Relaxed crystal structures

ZrPd (Pm-3m), relaxed in r2SCAN+rVV10:
{"group": "Pm-3m", "cell": {"a": 3.326}, "sites": [["Zr", "1a", 0, 0, 0], ["Pd", "1b", 0.5, 0.5, 0.5]]}

La3Pd4 (R-3), relaxed in r2SCAN+rVV10:
{"group": "R-3", "cell": {"a": 13.901, "c": 5.791}, "sites": [["La", "18f", 0.0428, 0.2094, 0.2396], ["Pd", "18f", 0.28, 0.2219, 0.279], ["Pd", "3b", 0, 0, 0.5], ["Pd", "3a", 0, 0, 0]]}

YPd2Bi (Fm-3m), relaxed in r2SCAN+rVV10:
{"group": "Fm-3m", "cell": {"a": 6.858}, "sites": [["Y", "4a", 0, 0, 0], ["Bi", "4b", 0.5, 0.5, 0.5], ["Pd", "8c", 0.25, 0.25, 0.25]]}

YPd2Bi (Fm-3m), relaxed in PBEsol:
{"group": "Fm-3m", "cell": {"a": 6.832}, "sites": [["Y", "4a", 0, 0, 0], ["Bi", "4b", 0.5, 0.5, 0.5], ["Pd", "8c", 0.25, 0.25, 0.25]]}

ThPd (Pnma), relaxed in r2SCAN+rVV10:
{"group": "Pnma", "cell": {"a": 7.269, "b": 4.522, "c": 5.859}, "sites": [["Th", "4c", 0.1789, 0.25, 0.1393], ["Pd", "4c", 0.0484, 0.25, 0.6482]]}

PdWS2 (P63mc), relaxed in r2SCAN+rVV10:
{"group": "P6_3mc", "cell": {"a": 3.154, "c": 14.719}, "sites": [["W", "2b", "1/3", "2/3", 0.25], ["Pd", "2b", "1/3", "2/3", 0.4857], ["S", "2b", "1/3", "2/3", 0.6429], ["S", "2b", "1/3", "2/3", 0.8584]]}

NaHf3Pd5 (P4/nmm), relaxed in r2SCAN+rVV10:
{"group": "P4/nmm", "origin": 2, "cell": {"a": 3.399, "c": 28.559}, "sites": [["Na", "2c", 0.25, 0.25, 0.0491], ["Pd", "2c", 0.25, 0.25, 0.8837], ["Hf", "2c", 0.25, 0.25, 0.1663], ["Pd", "2c", 0.25, 0.25, 0.7849], ["Pd", "2c", 0.25, 0.25, 0.2687], ["Hf", "2c", 0.25, 0.25, 0.6863], ["Pd", "2c", 0.25, 0.25, 0.3706], ["Hf", "2c", 0.25, 0.25, 0.5725], ["Pd", "2c", 0.25, 0.25, 0.4725]]}

CsHf3Pd5 (Amm2), relaxed in r2SCAN+rVV10:
{"group": "Amm2", "cell": {"a": 4.733, "b": 4.732, "c": 39.816}, "sites": [["Cs", "2b", 0.5, 0, 0.0522], ["Cs", "2a", 0, 0, 0.4493], ["Pd", "2a", 0, 0, 0.1196], ["Pd", "2b", 0.5, 0, 0.6195], ["Hf", "2b", 0.5, 0, 0.1558], ["Hf", "2a", 0, 0, 0.6554], ["Pd", "2a", 0, 0, 0.1914], ["Pd", "2b", 0.5, 0, 0.6914], ["Pd", "2b", 0.5, 0, 0.2303], ["Pd", "2a", 0, 0, 0.7302], ["Hf", "2a", 0, 0, 0.2639], ["Hf", "2b", 0.5, 0, 0.7641], ["Pd", "2b", 0.5, 0, 0.3042], ["Pd", "2a", 0, 0, 0.8042], ["Hf", "2a", 0, 0, 0.347], ["Hf", "2b", 0.5, 0, 0.8477], ["Pd", "2b", 0.5, 0, 0.3807], ["Pd", "2a", 0, 0, 0.8808]]}

Na2Hf3Pd5 (P4mm), relaxed in r2SCAN+rVV10:
{"group": "P4mm", "cell": {"a": 3.38, "c": 17.015}, "sites": [["Na", "1b", 0.5, 0.5, 0.083], ["Pd", "1a", 0, 0, 0.1953], ["Hf", "1b", 0.5, 0.5, 0.2799], ["Pd", "1a", 0, 0, 0.3622], ["Pd", "1b", 0.5, 0.5, 0.4523], ["Hf", "1a", 0, 0, 0.5294], ["Pd", "1b", 0.5, 0.5, 0.6237], ["Hf", "1a", 0, 0, 0.7216], ["Pd", "1b", 0.5, 0.5, 0.7983], ["Na", "1a", 0, 0, 0.9153]]}

KHf3Pd5 (P4/nmm), relaxed in r2SCAN+rVV10:
{"group": "P4/nmm", "origin": 2, "cell": {"a": 3.411, "c": 31.172}, "sites": [["K", "2c", 0.25, 0.25, 0.0714], ["Pd", "2c", 0.25, 0.25, 0.8501], ["Hf", "2c", 0.25, 0.25, 0.1947], ["Pd", "2c", 0.25, 0.25, 0.7601], ["Pd", "2c", 0.25, 0.25, 0.2885], ["Hf", "2c", 0.25, 0.25, 0.6703], ["Pd", "2c", 0.25, 0.25, 0.3817], ["Hf", "2c", 0.25, 0.25, 0.5663], ["Pd", "2c", 0.25, 0.25, 0.4748]]}

NaHf3Pd4Pt (P4/nmm), relaxed in r2SCAN+rVV10:
{"group": "P4/nmm", "origin": 2, "cell": {"a": 3.399, "c": 28.473}, "sites": [["Na", "2c", 0.25, 0.25, 0.0486], ["Pt", "2c", 0.25, 0.25, 0.8836], ["Hf", "2c", 0.25, 0.25, 0.164], ["Pd", "2c", 0.25, 0.25, 0.7843], ["Pd", "2c", 0.25, 0.25, 0.2683], ["Hf", "2c", 0.25, 0.25, 0.6868], ["Pd", "2c", 0.25, 0.25, 0.3703], ["Hf", "2c", 0.25, 0.25, 0.5727], ["Pd", "2c", 0.25, 0.25, 0.4724]]}

NaThHf2Pd5 (P4/nmm), relaxed in r2SCAN+rVV10:
{"group": "P4/nmm", "origin": 2, "cell": {"a": 3.49, "c": 29.017}, "sites": [["Na", "2c", 0.25, 0.25, 0.0466], ["Pd", "2c", 0.25, 0.25, 0.8878], ["Th", "2c", 0.25, 0.25, 0.1678], ["Pd", "2c", 0.25, 0.25, 0.7744], ["Pd", "2c", 0.25, 0.25, 0.2774], ["Hf", "2c", 0.25, 0.25, 0.6795], ["Pd", "2c", 0.25, 0.25, 0.3751], ["Hf", "2c", 0.25, 0.25, 0.5695], ["Pd", "2c", 0.25, 0.25, 0.4733]]}

NaHf3Pd5 (P4/nmm), relaxed in r2SCAN+rVV10:
{"group": "P4/nmm", "origin": 2, "cell": {"a": 3.387, "c": 29.127}, "sites": [["Na", "2c", 0.25, 0.25, 0.053], ["Pd", "2c", 0.25, 0.25, 0.8772], ["Hf", "2c", 0.25, 0.25, 0.1675], ["Pd", "2c", 0.25, 0.25, 0.7758], ["Hf", "2c", 0.25, 0.25, 0.2799], ["Pd", "2c", 0.25, 0.25, 0.6761], ["Pd", "2c", 0.25, 0.25, 0.377], ["Hf", "2c", 0.25, 0.25, 0.574], ["Pd", "2c", 0.25, 0.25, 0.4736]]}

NaHf3Pd5 (I4mm), relaxed in r2SCAN+rVV10:
{"group": "I4mm", "cell": {"a": 3.348, "c": 29.32}, "sites": [["Na", "2a", 0, 0, 0], ["Hf", "2a", 0, 0, 0.119], ["Hf", "2a", 0, 0, 0.2322], ["Hf", "2a", 0, 0, 0.879], ["Pd", "2a", 0, 0, 0.3307], ["Pd", "2a", 0, 0, 0.4284], ["Pd", "2a", 0, 0, 0.573], ["Pd", "2a", 0, 0, 0.6773], ["Pd", "2a", 0, 0, 0.7778]]}
